Relaxed point defects in Ag2SnTe2Se (Cmc21)

Each is one defect in a periodic cell, named by the atoms that it adds and removes. Nearby atoms may have rearranged, and its site needn't be the most stable one. Unless it was free, the lattice is the bulk crystal's, which may come from another functional.

One interstitial H atom (Ag16HSe8Sn8Te16, charge +1), loosely relaxed in r2SCAN+rVV10:
49
Lattice="0 -7.6246 7.2447 0 -7.6246 -7.2447 13.4554 0 0" pbc="T T T"
Se 6.752 -6.464 -4.682
Se 13.41 -10.221 -4.606
Te 9.011 -10.113 -4.552
Te 1.97 -6.506 -4.604
Te 4.5 -10.138 -4.544
Te 11.138 -6.302 -4.532
H 3.246 -5.548 -3.931
Sn 6.754 -8.884 -3.682
Ag 8.764 -5.066 -3.658
Ag 2.135 -9.119 -3.584
Ag 11.315 -8.891 -3.603
Sn 13.282 -4.92 -3.596
Ag 5.128 -4.848 -3.46
Se 0.016 -12.735 -1.017
Se 6.758 -8.919 -1.013
Se 13.434 -5.084 -0.969
Se 6.741 -1.285 -1.029
Te 4.493 -12.795 -0.905
Te 8.998 -12.823 -0.934
Te 2.298 -9.049 -0.867
Te 11.199 -8.981 -0.874
Te 4.449 -5.222 -0.878
Te 8.977 -5.205 -0.927
Te 2.278 -1.439 -0.894
Te 11.19 -1.37 -0.888
Sn 6.747 -14.088 -0.101
Ag 2.189 -14.046 -0.137
Sn 13.453 -10.282 -0.091
Sn 6.735 -6.483 -0.063
Ag 2.072 -6.44 -0.067
Ag 11.354 -14.006 -0.024
Ag 4.678 -10.213 -0.007
Ag 8.861 -10.231 -0.027
Ag 11.319 -6.372 0.033
Ag 4.665 -2.598 -0.031
Ag 8.839 -2.6 -0.042
Sn 13.442 -2.622 -0.027
Se 0.073 -10.187 2.598
Se 6.725 -6.402 2.605
Te 4.462 -10.079 2.716
Te 9.014 -10.096 2.707
Te 2.253 -6.256 2.669
Te 11.172 -6.34 2.764
Ag 11.4 -8.955 3.624
Ag 2.135 -8.823 3.629
Sn 6.756 -8.84 3.555
Ag 4.614 -5.118 3.598
Ag 8.829 -5.082 3.576
Sn 13.436 -5.063 3.555

One interstitial H atom (Ag16HSe8Sn8Te16, charge -1), loosely relaxed in r2SCAN+rVV10:
49
Lattice="0 -7.6246 7.2447 0 -7.6246 -7.2447 13.4554 0 0" pbc="T T T"
Te 1.826 -6.333 -4.728
Te 11.391 -6.134 -4.692
Te 4.482 -10.117 -4.567
Te 9.035 -10.081 -4.555
Se 6.81 -6.477 -4.641
Se 13.405 -10.073 -4.482
H 3.298 -5.587 -4.256
Sn 6.747 -8.906 -3.678
Ag 2.177 -8.844 -3.671
Ag 11.271 -8.632 -3.663
Ag 8.993 -5.256 -3.71
Ag 5.087 -4.882 -3.532
Sn 13.363 -4.758 -3.184
Se 0.005 -12.645 -1.359
Se 6.752 -8.937 -1.004
Te 8.954 -5.176 -0.958
Te 2.207 -1.493 -0.971
Te 11.247 -1.456 -0.952
Se 6.738 -1.274 -1.033
Te 9.012 -12.847 -0.904
Te 2.282 -8.998 -0.95
Te 11.192 -8.945 -0.946
Te 4.434 -5.193 -0.915
Te 4.441 -12.85 -0.801
Ag 1.97 -14.068 -0.29
Ag 11.512 -14.033 -0.203
Sn 13.447 -10.327 -0.235
Sn 6.745 -14.079 -0.069
Sn 6.711 -6.467 -0.106
Ag 4.616 -2.556 -0.064
Ag 4.603 -10.208 -0.048
Ag 8.917 -10.233 -0.045
Ag 8.866 -2.559 -0.046
Sn 13.441 -2.65 0.143
Ag 2.258 -6.522 0.17
Se 13.381 -5.206 0.184
Ag 11.011 -6.507 0.277
Se 0.041 -10.279 2.372
Se 6.725 -6.41 2.57
Te 8.977 -10.21 2.708
Te 4.454 -10.059 2.702
Te 2.429 -6.333 2.933
Te 11.067 -6.463 3.035
Sn 13.443 -5.07 3.013
Ag 11.447 -9.163 3.533
Ag 1.971 -8.978 3.531
Sn 6.766 -8.856 3.534
Ag 8.76 -5.011 3.607
Ag 4.758 -5.009 3.728

One interstitial H atom (Ag16HSe8Sn8Te16, atomic moments summing to 0.7 μB), relaxed in r2SCAN+rVV10:
49
Lattice="0 -7.6246 7.2447 0 -7.6246 -7.2447 13.4554 0 0" pbc="T T T"
Se 6.758 -6.468 -4.664
Te 4.501 -10.142 -4.578
Te 9.008 -10.119 -4.574
Te 1.829 -6.401 -4.632
Te 11.225 -6.26 -4.615
Se 13.422 -10.207 -4.545
H 3.213 -5.594 -4.023
Ag 2.168 -8.982 -3.672
Sn 6.747 -8.899 -3.685
Ag 11.303 -8.818 -3.676
Ag 8.868 -5.15 -3.697
Ag 5.081 -4.864 -3.49
Sn 13.242 -4.776 -3.411
Se 0.044 -12.664 -1.047
Te 2.348 -8.999 -0.96
Se 6.762 -8.926 -1.013
Te 11.146 -8.939 -0.958
Se 6.748 -1.28 -1.039
Te 4.491 -12.814 -0.878
Te 9.01 -12.826 -0.932
Te 4.455 -5.209 -0.877
Te 8.979 -5.196 -0.947
Te 2.228 -1.478 -0.919
Te 11.247 -1.423 -0.893
Se 13.421 -5.217 -0.614
Sn 13.454 -10.168 -0.206
Ag 2.17 -14.082 -0.148
Sn 6.758 -14.088 -0.087
Ag 11.408 -14.02 -0.112
Sn 6.737 -6.475 -0.087
Ag 4.647 -2.567 -0.071
Ag 8.861 -2.585 -0.064
Ag 4.664 -10.213 -0.005
Ag 8.879 -10.238 -0.008
Ag 2.157 -6.478 0.073
Sn 13.449 -2.735 0.057
Ag 11.212 -6.42 0.159
Se 0.049 -10.146 2.383
Se 6.72 -6.426 2.583
Te 4.439 -10.057 2.723
Te 9.021 -10.135 2.726
Te 2.307 -6.279 2.8
Te 11.148 -6.377 2.887
Sn 6.759 -8.865 3.538
Ag 11.46 -9.039 3.615
Ag 2.016 -8.895 3.601
Ag 4.678 -5.08 3.635
Ag 8.787 -5.072 3.577
Sn 13.44 -5.061 3.555

One interstitial B atom (Ag16BSe8Sn8Te16, charge +1), loosely relaxed in r2SCAN+rVV10:
49
Lattice="0 -7.6246 7.2447 0 -7.6246 -7.2447 13.4554 0 0" pbc="T T T"
B 3.202 -8.715 -5.625
Te 2.975 -6.719 -4.892
Te 4.614 -10.189 -4.728
Se 7.059 -6.309 -4.656
Se 13.246 -10.204 -4.474
Te 8.946 -10.093 -4.489
Te 11.615 -6.125 -4.421
Ag 2.003 -9.056 -3.683
Sn 6.772 -8.691 -3.647
Ag 11.186 -8.687 -3.618
Ag 9.237 -5.04 -3.632
Sn 0.59 -4.936 -3.607
Ag 4.946 -5.233 -3.528
Te 2.185 -8.944 -0.968
Se 6.635 -8.876 -0.987
Se 6.85 -1.155 -1.037
Te 4.454 -12.614 -0.909
Se 13.248 -12.622 -0.905
Te 11.096 -8.859 -0.878
Te 4.292 -5.31 -0.875
Te 8.892 -5.129 -0.915
Se 13.187 -5.017 -0.923
Te 11.257 -1.316 -0.875
Te 8.969 -12.742 -0.85
Te 2.345 -1.397 -0.439
Ag 1.996 -13.758 -0.25
Ag 4.933 -2.747 -0.335
Sn 6.684 -13.966 -0.064
Ag 1.778 -6.369 -0.059
Sn 6.65 -6.42 -0.074
Ag 8.79 -10.124 -0.047
Sn 13.349 -10.128 -0.019
Ag 8.917 -2.529 0.011
Ag 11.166 -6.316 0.149
Sn 13.367 -2.71 0.13
Ag 11.19 -14.046 0.157
Ag 4.503 -10.043 0.166
Se 13.445 -10.062 2.579
Se 6.746 -6.417 2.596
Te 8.959 -10.096 2.691
Te 2.212 -6.014 2.655
Te 4.392 -10.225 2.913
Te 11.106 -6.317 2.86
Ag 2.163 -8.68 2.977
Sn 6.695 -8.873 3.548
Ag 11.297 -8.957 3.628
Ag 4.654 -5.31 3.66
Ag 8.783 -5.042 3.674
Sn 13.334 -5.026 3.697

One interstitial Zn atom (Ag16Se8Sn8Te16Zn), loosely relaxed in r2SCAN+rVV10:
49
Lattice="0 -7.6246 7.2447 0 -7.6246 -7.2447 13.4554 0 0" pbc="T T T"
Se 0.021 -10.22 -4.66
Se 6.701 -6.274 -4.56
Te 2.309 -6.196 -4.525
Te 11.163 -6.25 -4.536
Te 4.462 -10.048 -4.283
Te 8.993 -9.963 -4.345
Ag 8.841 -4.822 -3.781
Sn 13.449 -5.038 -3.692
Ag 4.639 -4.752 -3.735
Ag 11.564 -8.776 -3.56
Ag 1.947 -8.743 -3.59
Sn 6.714 -8.645 -3.494
Te 9.068 -5.22 -1.053
Se 0.015 -12.753 -1.01
Te 4.384 -5.205 -1.033
Se 13.44 -5.135 -1.011
Te 8.939 -12.972 -0.895
Te 2.287 -9.086 -0.891
Te 11.164 -9.101 -0.882
Se 6.742 -8.886 -0.885
Te 2.246 -1.41 -0.928
Te 11.218 -1.393 -0.928
Te 4.517 -12.95 -0.842
Se 6.717 -1.586 -0.61
Sn 6.726 -6.351 -0.207
Sn 13.453 -2.684 -0.077
Sn 6.729 -14.303 0.043
Ag 2.097 -14.07 0.008
Ag 11.375 -14.039 -0.011
Ag 8.828 -10.396 0.024
Sn 0.002 -10.317 -0.043
Ag 4.649 -10.342 0.036
Ag 2.094 -6.469 -0.033
Ag 11.348 -6.485 -0.013
Ag 9.064 -2.745 0.129
Ag 4.395 -2.735 0.187
Zn 6.737 -3.377 1.403
Se 6.725 -5.678 2.291
Se 0.002 -10.217 2.623
Te 4.675 -9.79 2.709
Te 8.796 -9.842 2.693
Te 2.213 -6.384 2.712
Te 11.221 -6.38 2.733
Ag 2.202 -9.055 3.557
Ag 11.254 -9.054 3.553
Ag 8.985 -5.09 3.619
Sn 13.451 -5.042 3.561
Ag 4.474 -5.188 3.672
Sn 6.762 -8.263 3.914

One interstitial Zn atom (Ag16Se8Sn8Te16Zn, charge +1, atomic moments summing to 0.7 μB), relaxed in r2SCAN+rVV10:
49
Lattice="0 -7.6246 7.2447 0 -7.6246 -7.2447 13.4554 0 0" pbc="T T T"
Zn 3.159 -8.416 -5.917
Se 6.814 -6.353 -4.656
Te 11.138 -6.27 -4.575
Te 9.007 -10.061 -4.543
Se 13.454 -10.134 -4.512
Te 2.418 -6.252 -4.546
Te 4.556 -10.192 -4.435
Ag 11.337 -8.815 -3.605
Sn 6.811 -8.748 -3.649
Ag 4.791 -5.077 -3.588
Ag 8.88 -5.017 -3.585
Sn 13.411 -5.028 -3.637
Ag 2.106 -8.872 -3.518
Te 2.18 -1.489 -1.054
Se 6.744 -8.85 -0.988
Se 6.738 -1.209 -0.998
Te 4.498 -12.727 -0.872
Te 9.016 -12.734 -0.913
Se 0.058 -12.649 -0.948
Te 11.181 -8.961 -0.882
Te 4.46 -5.167 -0.879
Te 9.015 -5.156 -0.867
Se 13.356 -5.041 -0.881
Te 11.188 -1.295 -0.871
Te 2.304 -8.924 -0.82
Ag 2.166 -14.039 -0.104
Sn 6.778 -14.003 -0.079
Sn 6.743 -6.399 -0.056
Ag 2.041 -6.299 -0.063
Ag 11.378 -13.929 -0.046
Sn 0.005 -10.17 -0.03
Ag 8.832 -10.153 0.028
Ag 4.664 -10.128 0.046
Ag 4.698 -2.583 0.002
Ag 8.838 -2.537 -0.036
Ag 11.325 -6.406 0.099
Sn 13.342 -2.656 0.065
Se 0.072 -10.155 2.594
Se 6.83 -6.377 2.61
Te 9.05 -10.057 2.75
Te 2.292 -6.091 2.665
Te 4.519 -10.104 2.782
Te 11.224 -6.298 2.828
Ag 2.2 -8.72 3.306
Sn 6.782 -8.816 3.573
Sn 0.004 -4.984 3.637
Ag 8.897 -5.006 3.607
Ag 11.446 -8.927 3.652
Ag 4.722 -5.308 3.684

One interstitial Zn atom (Ag32Se16Sn16Te32Zn, charge +2), relaxed in r2SCAN+rVV10:
97
Lattice="0 -15.2491 0 -13.4554 -7.6246 0 0 -7.6246 -14.4894" pbc="T T T"
Ag -8.772 -25.437 -14.463
Ag -4.614 -25.398 -14.477
Ag -2.087 -21.61 -14.469
Ag -8.8 -17.794 -14.482
Ag -4.624 -17.793 -14.454
Ag -11.304 -29.238 -14.429
Ag -11.403 -21.553 -14.444
Se -6.719 -14.043 -11.884
Se -0.023 -10.204 -11.861
Se -6.709 -21.643 -11.833
Se -0.034 -17.855 -11.829
Te -2.255 -13.911 -11.766
Te -8.981 -25.323 -11.733
Te -11.186 -21.573 -11.717
Te -2.249 -21.564 -11.723
Te -8.945 -17.824 -11.732
Te -4.438 -17.749 -11.719
Te -11.111 -13.85 -11.694
Te -4.46 -10.149 -11.738
Ag -11.288 -16.517 -11.226
Sn -13.439 -27.934 -10.892
Ag -11.385 -24.195 -10.87
Sn -6.699 -24.093 -10.898
Ag -4.609 -20.358 -10.86
Sn -13.448 -20.284 -10.918
Sn -6.715 -16.488 -10.923
Ag -2.104 -16.495 -10.856
Ag -4.629 -12.761 -10.867
Ag -2.123 -8.925 -10.865
Ag -8.822 -20.425 -10.816
Ag -8.707 -12.656 -10.85
Te -11.313 -16.606 -8.247
Se -6.741 -16.495 -8.235
Se -13.438 -12.7 -8.2
Se 0.001 -12.705 -8.232
Se -6.751 -8.865 -8.225
Te -11.205 -24.237 -8.129
Te -9.003 -20.393 -8.084
Te -4.475 -20.384 -8.118
Te -2.284 -16.59 -8.115
Te -8.969 -12.773 -8.123
Te -4.438 -12.758 -8.128
Te -2.328 -8.962 -8.126
Sn -6.722 -21.664 -7.282
Ag -11.36 -21.623 -7.278
Sn -0.019 -17.851 -7.29
Sn -6.69 -14.034 -7.327
Sn -0.122 -10.284 -7.266
Ag -2.116 -6.338 -7.284
Ag -8.836 -17.78 -7.221
Ag -4.648 -17.766 -7.234
Ag -2.1 -13.985 -7.231
Ag -11.319 -13.907 -7.173
Ag -8.845 -10.16 -7.244
Ag -4.683 -10.151 -7.21
Zn -10.483 -16.075 -5.807
Se -13.419 -17.848 -4.592
Se -6.718 -14.042 -4.643
Se -13.446 -10.28 -4.609
Se -6.68 -6.409 -4.607
Te -11.258 -21.629 -4.536
Te -4.448 -17.768 -4.501
Te -2.256 -13.93 -4.489
Te -4.475 -10.182 -4.483
Te -8.995 -10.053 -4.505
Te -2.312 -6.396 -4.54
Te -8.958 -17.804 -4.403
Te -11.064 -13.83 -4.349
Sn -0.104 -5.093 -3.676
Ag -8.882 -20.62 -3.625
Sn -13.454 -20.314 -3.599
Ag -2.064 -16.551 -3.645
Sn -6.644 -16.428 -3.613
Ag -4.62 -12.782 -3.578
Ag -11.389 -8.953 -3.566
Ag -2.108 -8.995 -3.616
Sn -6.703 -8.856 -3.639
Ag -4.595 -5.111 -3.573
Ag -8.554 -12.559 -3.512
Ag -11.438 -16.515 -3.405
Se -6.713 -16.494 -0.961
Se -6.71 -8.881 -0.971
Se -0.003 -5.062 -1.018
Te -8.991 -20.392 -0.901
Se -13.419 -20.343 -0.935
Te -2.272 -16.578 -0.9
Te -2.275 -8.985 -0.882
Te -9.004 -12.791 -0.837
Te -4.453 -12.783 -0.844
Te -11.176 -8.973 -0.841
Te -4.439 -5.15 -0.844
Te -11.192 -16.594 -0.719
Sn -6.718 -6.411 -0.07
Sn -0.011 -2.588 -0.066
Sn -6.721 -14.028 -0.012
Sn -0.033 -10.257 -0.008
Ag -2.07 -6.378 -0.014

One interstitial Na atom (Ag16NaSe8Sn8Te16, charge -1), loosely relaxed in r2SCAN+rVV10:
49
Lattice="0 -7.6246 7.2447 0 -7.6246 -7.2447 13.4554 0 0" pbc="T T T"
Na 13.449 -7.726 -5.873
Se 6.729 -6.401 -4.686
Te 4.51 -10.209 -4.475
Te 8.982 -10.115 -4.533
Te 2.395 -6.367 -4.245
Te 11.089 -6.4 -4.228
Sn 0.003 -4.934 -4.176
Ag 2.057 -9.098 -3.755
Ag 11.443 -9.129 -3.666
Sn 6.73 -8.838 -3.68
Ag 8.697 -4.999 -3.589
Ag 4.807 -4.995 -3.536
Se 0.022 -5.119 -1.358
Te 4.53 -12.736 -1.013
Te 8.931 -12.746 -1.037
Te 2.251 -9.107 -0.993
Se 6.763 -8.854 -0.999
Se 6.726 -1.282 -1.011
Te 11.238 -9.048 -0.918
Te 9.025 -5.172 -0.866
Te 2.219 -1.302 -0.884
Te 11.259 -1.284 -0.863
Te 4.476 -5.159 -0.827
Ag 2.044 -6.469 -0.219
Sn 0.004 -2.846 -0.232
Sn 6.73 -14.065 -0.109
Ag 11.483 -6.396 -0.111
Ag 8.908 -2.532 -0.053
Ag 8.865 -10.182 0.011
Ag 4.641 -10.144 -0.02
Sn 6.753 -6.415 -0.031
Ag 4.561 -2.514 0.013
Ag 2.457 -13.991 0.197
Ag 10.979 -13.963 0.222
Se 13.443 -12.721 0.205
Sn 0.02 -10.149 0.18
Se 0.005 -2.724 2.403
Te 2.086 -6.138 2.514
Se 6.766 -6.407 2.638
Te 11.418 -6.145 2.62
Te 4.475 -10.085 2.718
Te 9.057 -10.068 2.742
Se 0.064 -9.951 2.814
Ag 9.013 -5.188 3.433
Ag 4.481 -5.315 3.468
Sn 6.757 -8.858 3.556
Ag 2.293 -8.585 3.635
Ag 11.319 -8.637 3.653
Sn 0.069 -4.881 4.08

One interstitial Na atom (Ag16NaSe8Sn8Te16, atomic moments summing to 0.7 μB), loosely relaxed in r2SCAN+rVV10:
49
Lattice="0 -7.6246 7.2447 0 -7.6246 -7.2447 13.4554 0 0" pbc="T T T"
Na 4.338 -7.629 -6.084
Se 6.695 -6.347 -4.894
Se 0.079 -10.161 -4.57
Te 8.954 -9.947 -4.631
Te 11.117 -6.353 -4.455
Te 2.164 -6.191 -4.474
Te 4.652 -10.165 -4.448
Ag 2.306 -8.878 -3.708
Ag 4.685 -5.115 -3.692
Ag 8.713 -5.138 -3.665
Sn 13.314 -4.962 -3.655
Ag 11.335 -9.015 -3.618
Sn 6.817 -8.664 -3.4
Te 9.189 -12.661 -1.045
Se 13.368 -12.648 -1.016
Se 0.032 -5.021 -0.996
Se 6.673 -1.09 -0.991
Te 4.41 -12.778 -0.907
Te 2.272 -9 -0.935
Te 11.201 -8.907 -0.874
Te 4.518 -5.325 -0.946
Te 8.919 -5.22 -0.911
Te 2.299 -1.39 -0.852
Te 11.188 -1.393 -0.862
Se 6.756 -9.07 -0.596
Sn 6.879 -13.787 -0.243
Sn 13.449 -10.194 -0.068
Ag 8.718 -2.581 -0.119
Ag 1.91 -13.993 -0.006
Ag 2.108 -6.402 -0.048
Ag 11.353 -6.277 -0.045
Ag 4.691 -2.785 0.013
Sn 0.002 -2.598 0.018
Ag 11.347 -14.055 0.06
Ag 4.513 -10.229 0.141
Sn 6.746 -6.575 0.051
Ag 8.989 -10.213 0.201
Se 13.453 -10.168 2.613
Se 6.777 -6.368 2.694
Te 2.229 -6.279 2.683
Te 11.196 -6.254 2.696
Te 4.421 -10.085 2.876
Te 9.034 -10.102 2.926
Ag 8.872 -4.9 3.473
Sn 6.722 -8.827 3.607
Ag 4.593 -5.192 3.607
Sn 13.445 -5.002 3.558
Ag 2.066 -8.837 3.657
Ag 11.417 -8.814 3.656

One interstitial Na atom (Ag32NaSe16Sn16Te32, charge +1), relaxed in r2SCAN+rVV10:
97
Lattice="0 -15.2491 0 -13.4554 -7.6246 0 0 -7.6246 -14.4894" pbc="T T T"
Ag -11.349 -21.629 -14.454
Ag -2.107 -21.626 -14.452
Ag -8.842 -17.851 -14.466
Ag -4.612 -17.844 -14.454
Se -13.451 -25.483 -11.873
Se -6.74 -14.069 -11.873
Se -0.014 -10.233 -11.876
Te -9.001 -25.389 -11.77
Se -6.734 -21.678 -11.822
Te -11.181 -13.924 -11.757
Te -2.266 -13.903 -11.771
Te -4.436 -10.162 -11.767
Te -11.165 -21.575 -11.719
Te -2.284 -21.553 -11.717
Te -8.977 -17.788 -11.726
Te -4.461 -17.792 -11.719
Sn -6.715 -24.156 -10.976
Ag -11.344 -16.552 -10.981
Ag -2.108 -16.525 -10.978
Ag -11.352 -24.19 -10.869
Sn -13.44 -20.304 -10.916
Sn -0.001 -20.304 -10.913
Sn -6.723 -16.513 -10.897
Ag -4.654 -12.76 -10.879
Ag -8.812 -12.735 -10.872
Ag -2.102 -8.924 -10.868
Ag -8.823 -20.371 -10.789
Ag -4.639 -20.37 -10.797
Se -6.726 -9.057 -8.293
Se -13.434 -20.332 -8.237
Te -11.306 -16.558 -8.223
Se -6.714 -16.562 -8.193
Te -2.161 -16.545 -8.219
Se -0.014 -5.077 -8.235
Te -11.152 -24.237 -8.129
Te -4.523 -20.407 -8.052
Te -8.998 -12.862 -8.141
Te -4.465 -12.858 -8.14
Te -2.311 -8.981 -8.13
Te -8.94 -20.376 -8.045
Sn -6.739 -21.891 -7.38
Sn -13.415 -25.497 -7.299
Ag -11.32 -21.62 -7.255
Ag -4.433 -17.661 -7.252
Ag -9.01 -17.626 -7.254
Sn -6.727 -14.084 -7.265
Sn -0.049 -10.254 -7.3
Ag -2.125 -6.369 -7.255
Ag -11.38 -13.978 -7.221
Ag -2.08 -13.971 -7.217
Ag -8.855 -10.275 -7.228
Ag -4.605 -10.266 -7.212
Na -6.728 -19.044 -5.983
Se -6.733 -6.487 -4.66
Se -6.741 -13.982 -4.584
Se -13.423 -10.235 -4.621
Se -0.041 -10.23 -4.622
Te -11.189 -21.556 -4.503
Te -9.005 -17.669 -4.457
Te -4.438 -17.678 -4.462
Te -11.173 -13.95 -4.495
Te -2.272 -13.938 -4.488
Te -9.001 -10.113 -4.492
Te -4.444 -10.14 -4.481
Te -2.264 -6.281 -4.507
Ag -8.807 -20.339 -3.66
Sn -13.439 -12.68 -3.655
Sn -0.002 -12.677 -3.652
Ag -4.654 -5.093 -3.658
Ag -11.458 -16.532 -3.587
Ag -1.99 -16.525 -3.583
Sn -6.721 -16.393 -3.587
Ag -8.851 -12.704 -3.586
Ag -4.614 -12.734 -3.579
Ag -11.355 -8.905 -3.588
Sn -6.719 -8.927 -3.607
Ag -2.105 -8.883 -3.601
Se -13.435 -12.719 -0.986
Se -0.009 -12.722 -0.979
Te -8.992 -20.453 -0.917
Te -11.189 -16.614 -0.864
Te -2.272 -16.606 -0.868
Se -6.721 -16.534 -0.938
Te -8.997 -12.828 -0.86
Te -11.185 -9.003 -0.853
Te -2.278 -8.996 -0.864
Se -6.723 -8.943 -0.943
Te -4.473 -5.206 -0.912
Te -4.466 -12.829 -0.848
Sn -0.002 -10.258 -0.054
Sn -6.731 -6.462 -0.056
Sn -0.006 -2.634 -0.056
Ag -11.35 -21.622 -0.004
Ag -8.837 -17.853 -0.013
Ag -4.61 -17.849 -0.006
Sn -6.732 -14.063 -0.008
Ag -2.103 -6.37 -0.019

One interstitial Ni atom (Ag16NiSe8Sn8Te16, charge +2), relaxed in r2SCAN+rVV10:
49
Lattice="0 -7.6246 7.2447 0 -7.6246 -7.2447 13.4554 0 0" pbc="T T T"
Ni 3.021 -8.384 -5.859
Se 6.892 -6.325 -4.662
Se 13.276 -10.254 -4.594
Te 8.891 -10.155 -4.536
Te 4.36 -9.927 -4.482
Te 2.607 -6.357 -4.461
Te 11.222 -6.315 -4.519
Sn 0.095 -5.179 -3.731
Ag 11.186 -8.898 -3.602
Sn 6.755 -8.722 -3.646
Ag 4.938 -4.952 -3.587
Ag 8.956 -4.974 -3.576
Ag 1.782 -8.933 -3.517
Se 6.7 -8.769 -0.972
Se 13.442 -5.084 -1.045
Se 6.635 -1.197 -0.976
Se 0.03 -12.673 -0.936
Te 4.484 -12.692 -0.93
Te 9.024 -12.74 -0.891
Te 2.253 -8.952 -0.859
Te 11.173 -8.956 -0.855
Te 4.47 -5.11 -0.892
Te 2.159 -1.321 -0.893
Te 11.139 -1.309 -0.898
Te 9.04 -5.101 -0.849
Sn 6.748 -13.98 -0.09
Ag 2.098 -6.337 -0.052
Ag 11.355 -13.967 -0.011
Ag 2.14 -13.912 0.035
Sn 13.43 -10.212 -0.003
Ag 4.651 -10.122 0.005
Ag 8.775 -10.137 -0.047
Ag 11.374 -6.363 0.049
Sn 6.768 -6.336 -0.01
Sn 13.314 -2.677 -0.031
Ag 4.498 -2.562 0.029
Ag 8.755 -2.474 -0.036
Se 0.094 -10.298 2.669
Te 4.432 -10.056 2.739
Te 8.961 -10.031 2.688
Se 6.698 -6.339 2.661
Te 2.251 -6.191 2.687
Te 11.2 -6.418 2.783
Ag 2.124 -8.774 3.537
Ag 11.418 -9.046 3.624
Sn 6.714 -8.799 3.6
Ag 8.88 -5.13 3.619
Sn 13.404 -5.065 3.625
Ag 4.586 -5.049 3.582

One interstitial Ni atom (Ag16NiSe8Sn8Te16), relaxed in r2SCAN+rVV10:
49
Lattice="0 -7.6246 7.2447 0 -7.6246 -7.2447 13.4554 0 0" pbc="T T T"
Ni 3.12 -8.517 -5.987
Se 13.296 -10.247 -4.579
Te 4.49 -9.996 -4.619
Se 6.924 -6.295 -4.643
Te 8.972 -10.062 -4.503
Te 2.548 -6.577 -4.497
Te 11.386 -6.171 -4.474
Sn 6.756 -8.708 -3.651
Sn 0.301 -4.977 -3.704
Ag 1.963 -9.153 -3.558
Ag 11.28 -8.764 -3.638
Ag 4.775 -5.129 -3.647
Ag 9.034 -5.007 -3.611
Se 6.727 -8.828 -0.962
Se 13.347 -5.097 -0.98
Te 2.189 -1.445 -0.975
Se 6.766 -1.214 -1.008
Te 8.995 -12.769 -0.866
Se 0.011 -12.679 -0.916
Te 4.449 -12.739 -0.882
Te 2.281 -8.973 -0.879
Te 11.191 -8.974 -0.903
Te 4.436 -5.207 -0.91
Te 9.007 -5.162 -0.877
Te 11.177 -1.325 -0.849
Ag 4.669 -2.607 -0.158
Sn 6.72 -14.015 -0.055
Ag 2.08 -14.043 0.01
Ag 11.332 -13.983 0.048
Ag 8.829 -10.154 -0.024
Sn 13.452 -10.189 -0.006
Sn 6.729 -6.387 -0.021
Ag 2.012 -6.349 -0.042
Sn 13.372 -2.703 -0.004
Ag 8.841 -2.559 0.009
Ag 4.65 -10.149 0.05
Ag 11.314 -6.411 0.093
Se 13.445 -10.071 2.61
Te 8.966 -10.041 2.706
Se 6.711 -6.328 2.652
Te 2.264 -6.14 2.692
Te 4.465 -10.13 2.791
Te 11.148 -6.301 2.821
Ag 2.158 -8.763 3.436
Sn 6.716 -8.791 3.58
Ag 4.617 -5.037 3.638
Ag 11.32 -8.915 3.665
Ag 8.814 -5.024 3.654
Sn 13.412 -5.046 3.653

One interstitial Ni atom (Ag16NiSe8Sn8Te16, charge +1, atomic moments summing to 0.9 μB), relaxed in r2SCAN+rVV10:
49
Lattice="0 -7.6246 7.2447 0 -7.6246 -7.2447 13.4554 0 0" pbc="T T T"
Ni 3.029 -8.422 -5.877
Se 6.919 -6.327 -4.664
Se 13.317 -10.241 -4.599
Te 8.943 -10.132 -4.506
Te 4.446 -9.979 -4.532
Te 2.558 -6.375 -4.454
Te 11.245 -6.277 -4.518
Sn 0.131 -5.148 -3.75
Sn 6.767 -8.729 -3.657
Ag 11.25 -8.861 -3.61
Ag 4.919 -5.017 -3.584
Ag 8.968 -4.955 -3.579
Ag 1.88 -9.004 -3.505
Se 13.407 -5.096 -1.066
Se 6.723 -8.808 -0.983
Se 6.703 -1.219 -0.998
Te 9.012 -12.762 -0.892
Se 0.022 -12.691 -0.945
Te 4.485 -12.72 -0.913
Te 11.204 -8.978 -0.866
Te 4.461 -5.164 -0.885
Te 9.023 -5.13 -0.855
Te 2.169 -1.364 -0.93
Te 11.167 -1.337 -0.881
Te 2.27 -8.972 -0.838
Sn 6.742 -14.009 -0.083
Ag 2.046 -6.339 -0.055
Ag 4.573 -2.567 -0.053
Ag 11.342 -13.984 -0.006
Ag 2.129 -13.942 0.026
Sn 0.002 -10.233 -0.011
Ag 4.665 -10.143 0.025
Ag 8.809 -10.148 -0.049
Sn 6.748 -6.372 -0.027
Sn 13.359 -2.697 -0.033
Ag 8.801 -2.512 0.001
Ag 11.353 -6.385 0.057
Se 6.712 -6.341 2.643
Se 0.09 -10.271 2.653
Te 8.995 -10.017 2.685
Te 2.254 -6.184 2.682
Te 4.481 -10.086 2.761
Te 11.207 -6.39 2.794
Ag 2.157 -8.781 3.489
Ag 11.431 -9.016 3.643
Sn 6.738 -8.793 3.583
Ag 4.602 -5.064 3.601
Ag 8.869 -5.121 3.622
Sn 13.423 -5.05 3.621
